Relaxed crystal structures

Mn2Sb2O7 (P3121), relaxed in r2SCAN+U:
{"group": "P3_121", "cell": {"a": 7.237, "c": 17.363}, "sites": [["Mn", "3a", 0.8186, 0, "1/3"], ["Mn", "3b", 0.8679, 0, "5/6"], ["Mn", "6c", 0.1245, 0.6372, 0.5032], ["Sb", "3a", 0.3337, 0, "1/3"], ["Sb", "3b", 0.3125, 0, "5/6"], ["Sb", "6c", 0.3368, 0.5002, 0.3373], ["O", "6c", 0.6127, 0.5568, 0.2978], ["O", "6c", 0.4077, 0.5605, 0.4466], ["O", "6c", 0.8249, 0.565, 0.4374], ["O", "6c", 0.2286, 0.1976, 0.3631], ["O", "6c", 0.643, 0.1974, 0.3572], ["O", "6c", 0.3104, 0.9412, 0.4465], ["O", "6c", 0.8153, 0.9628, 0.4455]]}

CdMn3Sb4O14 (P3121), relaxed in r2SCAN+U:
{"group": "P3_121", "cell": {"a": 7.25, "c": 17.524}, "sites": [["Cd", "3a", 0.8342, 0, "1/3"], ["Mn", "3b", 0.8667, 0, "5/6"], ["Mn", "6c", 0.1204, 0.6344, 0.501], ["Sb", "3a", 0.3365, 0, "1/3"], ["Sb", "3b", 0.3127, 0, "5/6"], ["Sb", "6c", 0.3368, 0.5012, 0.3378], ["O", "6c", 0.6101, 0.5534, 0.2964], ["O", "6c", 0.4098, 0.563, 0.4463], ["O", "6c", 0.8231, 0.57, 0.4352], ["O", "6c", 0.2311, 0.1985, 0.3641], ["O", "6c", 0.6414, 0.2006, 0.3578], ["O", "6c", 0.3121, 0.9394, 0.4454], ["O", "6c", 0.8145, 0.9691, 0.4503]]}

Pb2Mn2Si2O9 (Pca21), relaxed in r2SCAN+U:
{"group": "Pca2_1", "cell": {"a": 11.122, "b": 7.014, "c": 10.011}, "sites": [["Pb", "4a", 0.0474, 0.209, 0], ["Pb", "4a", 0.0531, 0.3021, 0.4013], ["Mn", "4a", 0.1068, 0.7522, 0.2007], ["Mn", "4a", 0.2452, 0.7556, 0.9512], ["Si", "4a", 0.1532, 0.0442, 0.7028], ["Si", "4a", 0.1584, 0.4702, 0.6951], ["O", "4a", 0.022, 0.0792, 0.7743], ["O", "4a", 0.0331, 0.4551, 0.6115], ["O", "4a", 0.1047, 0.8611, 0.0274], ["O", "4a", 0.1157, 0.6423, 0.3733], ["O", "4a", 0.1295, 0.5442, 0.845], ["O", "4a", 0.1315, 0.9527, 0.5565], ["O", "4a", 0.2187, 0.2553, 0.6933], ["O", "4a", 0.2406, 0.6007, 0.1191], ["O", "4a", 0.243, 0.9197, 0.7941]]}

SrPbMn2Si2O9 (Pca21), relaxed in r2SCAN+U:
{"group": "Pca2_1", "cell": {"a": 11.068, "b": 6.911, "c": 10.039}, "sites": [["Sr", "4a", 0.0658, 0.2338, 0], ["Pb", "4a", 0.0462, 0.2881, 0.4018], ["Mn", "4a", 0.1067, 0.7525, 0.2001], ["Mn", "4a", 0.2514, 0.7561, 0.9494], ["Si", "4a", 0.1523, 0.0369, 0.6947], ["Si", "4a", 0.1593, 0.4647, 0.6901], ["O", "4a", 0.0257, 0.0843, 0.7708], ["O", "4a", 0.0316, 0.4604, 0.6087], ["O", "4a", 0.11, 0.8685, 0.0264], ["O", "4a", 0.1162, 0.6324, 0.3675], ["O", "4a", 0.1328, 0.5226, 0.8441], ["O", "4a", 0.1266, 0.9397, 0.5527], ["O", "4a", 0.2227, 0.2479, 0.672], ["O", "4a", 0.2386, 0.5953, 0.116], ["O", "4a", 0.2436, 0.9191, 0.7903]]}

BaLu2MnO5 (Pnma), relaxed in r2SCAN+U:
{"group": "Pnma", "cell": {"a": 12.231, "b": 5.686, "c": 7.037}, "sites": [["Ba", "4c", 0.8984, 0.25, 0.9165], ["Lu", "4c", 0.2936, 0.25, 0.1252], ["Lu", "4c", 0.0742, 0.25, 0.402], ["Mn", "4c", 0.652, 0.25, 0.6907], ["O", "8d", 0.4352, 1.0034, 0.1622], ["O", "8d", 0.2242, 0.4974, 0.366], ["O", "4c", 0.1026, 0.25, 0.0835]]}

Mn2Sb2O7 (P31), relaxed in r2SCAN+U:
{"group": "P3_1", "cell": {"a": 7.246, "c": 17.395}, "sites": [["Mn", "3a", 0.8569, 0.0524, 0.3353], ["Mn", "3a", 0.8525, 0.9661, 0.8405], ["Mn", "3a", 0.1261, 0.6578, 0.5079], ["Mn", "3a", 0.5013, 0.372, 0.1634], ["Sb", "3a", 0.3389, 0.0003, 0.3311], ["Sb", "3a", 0.3102, -0.0026, 0.828], ["Sb", "3a", 0.3416, 0.5023, 0.3309], ["Sb", "3a", 0.8386, 0.5011, 0.3248], ["O", "3a", 0.6113, 0.5473, 0.2891], ["O", "3a", 0.0503, 0.4259, 0.3591], ["O", "3a", 0.411, 0.5457, 0.4396], ["O", "3a", 0.8396, 0.4267, 0.2158], ["O", "3a", 0.8411, 0.5849, 0.4315], ["O", "3a", 0.2682, 0.4581, 0.2216], ["O", "3a", 0.2233, 0.1933, 0.3498], ["O", "3a", 0.042, 0.7958, 0.2958], ["O", "3a", 0.6426, 0.2046, 0.3576], ["O", "3a", 0.4557, 0.8074, 0.3086], ["O", "3a", 0.3093, 0.941, 0.4427], ["O", "3a", 0.378, 0.0576, 0.2173], ["O", "3a", 0.8149, 0.9709, 0.4446], ["O", "3a", 0.8643, 0.0439, 0.2209]]}

Sr4HgMn2O9 (P321), relaxed in r2SCAN+U:
{"group": "P321", "cell": {"a": 9.558, "c": 8.171}, "sites": [["Sr", "6g", 0.0253, 0.6908, 0.2572], ["Sr", "3f", 0.329, 0, 0.5], ["Sr", "3e", 0.3587, 0, 0], ["Mn", "2d", "1/3", "2/3", 0.1006], ["Mn", "2d", "1/3", "2/3", 0.4139], ["Mn", "2c", 0, 0, 0.3451], ["Hg", "2d", "1/3", "2/3", 0.7559], ["Hg", "1a", 0, 0, 0], ["O", "6g", 0.8226, 0.5076, 0.0259], ["O", "6g", 0.1715, 0.009, 0.2189], ["O", "6g", 0.1693, 0.5202, 0.2554], ["O", "6g", 0.6806, 0.1782, 0.462], ["O", "3f", 0.8491, 0, 0.5]]}

Ba3SrHgMn2O9 (P321), relaxed in r2SCAN+U:
{"group": "P321", "cell": {"a": 9.938, "c": 8.297}, "sites": [["Ba", "6g", 0.0227, 0.6883, 0.2526], ["Ba", "3f", 0.3323, 0, 0.5], ["Sr", "3e", 0.3561, 0, 0], ["Mn", "2d", "1/3", "2/3", 0.0917], ["Mn", "2d", "1/3", "2/3", 0.4024], ["Mn", "2c", 0, 0, 0.3442], ["Hg", "2d", "1/3", "2/3", 0.747], ["Hg", "1a", 0, 0, 0], ["O", "6g", 0.8157, 0.4998, 0.0345], ["O", "6g", 0.1654, 0.0075, 0.2158], ["O", "6g", 0.1769, 0.5228, 0.2435], ["O", "6g", 0.6735, 0.1813, 0.4725], ["O", "3f", 0.8558, 0, 0.5]]}

Ba2Sr2HgMn2O9 (P321), relaxed in r2SCAN+U:
{"group": "P321", "cell": {"a": 9.844, "c": 8.274}, "sites": [["Ba", "6g", 0.022, 0.6872, 0.2534], ["Sr", "3f", 0.3216, 0, 0.5], ["Sr", "3e", 0.3577, 0, 0], ["Mn", "2d", "1/3", "2/3", 0.0993], ["Mn", "2d", "1/3", "2/3", 0.4094], ["Mn", "2c", 0, 0, 0.3441], ["Hg", "2d", "1/3", "2/3", 0.7521], ["Hg", "1a", 0, 0, 0], ["O", "6g", 0.8154, 0.5007, 0.0277], ["O", "6g", 0.1673, 0.0074, 0.2179], ["O", "6g", 0.1731, 0.5217, 0.2524], ["O", "6g", 0.69, 0.189, 0.4663], ["O", "3f", 0.8549, 0, 0.5]]}

Sr3LaAgMn2O9 (P321), relaxed in r2SCAN:
{"group": "P321", "cell": {"a": 9.458, "c": 8.179}, "sites": [["Sr", "6g", 0.0204, 0.6874, 0.2617], ["Sr", "3f", 0.3333, 0, 0.5], ["La", "3e", 0.3518, 0, 0], ["Mn", "2d", "1/3", "2/3", 0.0948], ["Mn", "2d", "1/3", "2/3", 0.4103], ["Mn", "2c", 0, 0, 0.3434], ["Ag", "2d", "1/3", "2/3", 0.7489], ["Ag", "1a", 0, 0, 0], ["O", "6g", 0.8227, 0.5126, 0.0271], ["O", "6g", 0.1775, 0.0107, 0.2198], ["O", "6g", 0.1642, 0.5176, 0.2439], ["O", "6g", 0.68, 0.1767, 0.4752], ["O", "3f", 0.8501, 0, 0.5]]}

Ba3LaAgMn2O9 (P321), relaxed in r2SCAN:
{"group": "P321", "cell": {"a": 9.825, "c": 8.324}, "sites": [["Ba", "6g", 0.0173, 0.684, 0.256], ["Ba", "3f", 0.3369, 0, 0.5], ["La", "3e", 0.3423, 0, 0], ["Mn", "2d", "1/3", "2/3", 0.0841], ["Mn", "2d", "1/3", "2/3", 0.3977], ["Mn", "2c", 0, 0, 0.3428], ["Ag", "2d", "1/3", "2/3", 0.74], ["Ag", "1a", 0, 0, 0], ["O", "6g", 0.8081, 0.5107, 0.0363], ["O", "6g", 0.1706, 0.0073, 0.2158], ["O", "6g", 0.1697, 0.5207, 0.2303], ["O", "6g", 0.6747, 0.181, 0.4865], ["O", "3f", 0.8567, 0, 0.5]]}

Sr3LaAgMn2O9 (P321), relaxed in r2SCAN+U:
{"group": "P321", "cell": {"a": 9.468, "c": 8.192}, "sites": [["Sr", "6g", 0.02, 0.6869, 0.2617], ["Sr", "3f", 0.3335, 0, 0.5], ["La", "3e", 0.3512, 0, 0], ["Mn", "2d", "1/3", "2/3", 0.0942], ["Mn", "2d", "1/3", "2/3", 0.4102], ["Mn", "2c", 0, 0, 0.3432], ["Ag", "2d", "1/3", "2/3", 0.7486], ["Ag", "1a", 0, 0, 0], ["O", "6g", 0.8228, 0.5131, 0.0275], ["O", "6g", 0.1777, 0.0104, 0.2195], ["O", "6g", 0.1643, 0.5178, 0.2438], ["O", "6g", 0.6804, 0.1765, 0.475], ["O", "3f", 0.8501, 0, 0.5]]}

Sr3LaAgMn2O9 (P3), relaxed in r2SCAN+U:
{"group": "P3", "cell": {"a": 9.48, "c": 8.169}, "sites": [["La", "3d", 0.0212, 0.6867, 0.2572], ["Sr", "3d", 0.6889, 0.0209, 0.7431], ["Sr", "3d", 0.3315, 0.0015, 0.5035], ["Sr", "3d", 0.3552, 0.0007, -0.0079], ["Mn", "1b", "1/3", "2/3", 0.0942], ["Mn", "1b", "1/3", "2/3", 0.4126], ["Mn", "1c", "2/3", "1/3", 0.9017], ["Mn", "1c", "2/3", "1/3", 0.5818], ["Mn", "1a", 0, 0, 0.3384], ["Mn", "1a", 0, 0, 0.6523], ["Ag", "1b", "1/3", "2/3", 0.7529], ["Ag", "1c", "2/3", "1/3", 0.2406], ["Ag", "1a", 0, 0, -0.0071], ["O", "3d", 0.8281, 0.5132, 0.0238], ["O", "3d", 0.5128, 0.8254, 0.9798], ["O", "3d", 0.174, 0.0064, 0.2187], ["O", "3d", 0.0091, 0.1738, 0.7684], ["O", "3d", 0.1656, 0.519, 0.2519], ["O", "3d", 0.5205, 0.1708, 0.7429], ["O", "3d", 0.6762, 0.1716, 0.4602], ["O", "3d", 0.1749, 0.6816, 0.5255], ["O", "3d", 0.8468, -0.0001, 0.4904]]}

Sr3LaAgMn2O9 (I4mm), relaxed in r2SCAN+U:
{"group": "I4mm", "cell": {"a": 3.773, "c": 29.595}, "sites": [["Ag", "2a", 0, 0, 0], ["Sr", "2a", 0, 0, 0.2906], ["Sr", "2a", 0, 0, 0.5771], ["Sr", "2a", 0, 0, 0.7007], ["La", "2a", 0, 0, 0.4201], ["Mn", "2a", 0, 0, 0.1408], ["Mn", "2a", 0, 0, 0.8524], ["O", "2a", 0, 0, 0.0767], ["O", "2a", 0, 0, 0.2088], ["O", "2a", 0, 0, 0.4934], ["O", "2a", 0, 0, 0.7884], ["O", "2a", 0, 0, 0.9189], ["O", "4b", 0, 0.5, 0.1416], ["O", "4b", 0, 0.5, 0.3556]]}

Sr3LaCuMn2O9 (Cm), relaxed in r2SCAN+U:
{"group": "Im", "cell": {"a": 3.769, "b": 3.905, "c": 27.984, "beta": 89.82}, "sites": [["Cu", "2a", 0, 0, 0], ["Mn", "2a", -0.0248, 0, 0.1417], ["Mn", "2a", -0.03, 0, 0.8616], ["La", "2a", -0.0176, 0, 0.5734], ["Sr", "2a", -0.0314, 0, 0.427], ["Sr", "2a", -0.0256, 0, 0.7055], ["Sr", "2a", -0.028, 0, 0.3003], ["O", "2a", 0.5453, 0, 0.5066], ["O", "2a", -0.0352, 0, 0.0693], ["O", "2a", -0.0364, 0, 0.9329], ["O", "2a", -0.026, 0, 0.2096], ["O", "2a", -0.0279, 0, 0.7921], ["O", "2a", 0.4751, 0, 0.1353], ["O", "2a", 0.4702, 0, 0.8633], ["O", "2a", 0.4806, 0, 0.6374], ["O", "2a", 0.4715, 0, 0.3625]]}

Sr3LaAgMn2O9 (Cc), relaxed in r2SCAN+U:
{"group": "Cc", "cell": {"a": 29.644, "b": 3.8, "c": 7.593, "beta": 97.36}, "sites": [["Ag", "4a", 0, -0.0001, 0], ["Sr", "4a", 0.2915, -0.0008, 0.1458], ["Sr", "4a", 0.5776, 0.0081, 0.2888], ["Sr", "4a", 0.7012, -0.0003, 0.3506], ["La", "4a", 0.4196, 0.0123, 0.2098], ["Mn", "4a", 0.1414, 0, 0.0707], ["Mn", "4a", 0.853, 0, 0.4265], ["O", "4a", 0.0763, 0, 0.0382], ["O", "4a", 0.209, 0, 0.1045], ["O", "4a", 0.494, 0.1863, 0.247], ["O", "4a", 0.7884, 0, 0.3942], ["O", "4a", 0.9205, 0, 0.4603], ["O", "4a", 0.1416, 0.5, 0.0708], ["O", "4a", 0.1415, -0.0006, 0.3208], ["O", "4a", 0.3571, 0.4943, 0.1786], ["O", "4a", 0.3576, 0, 0.4288]]}
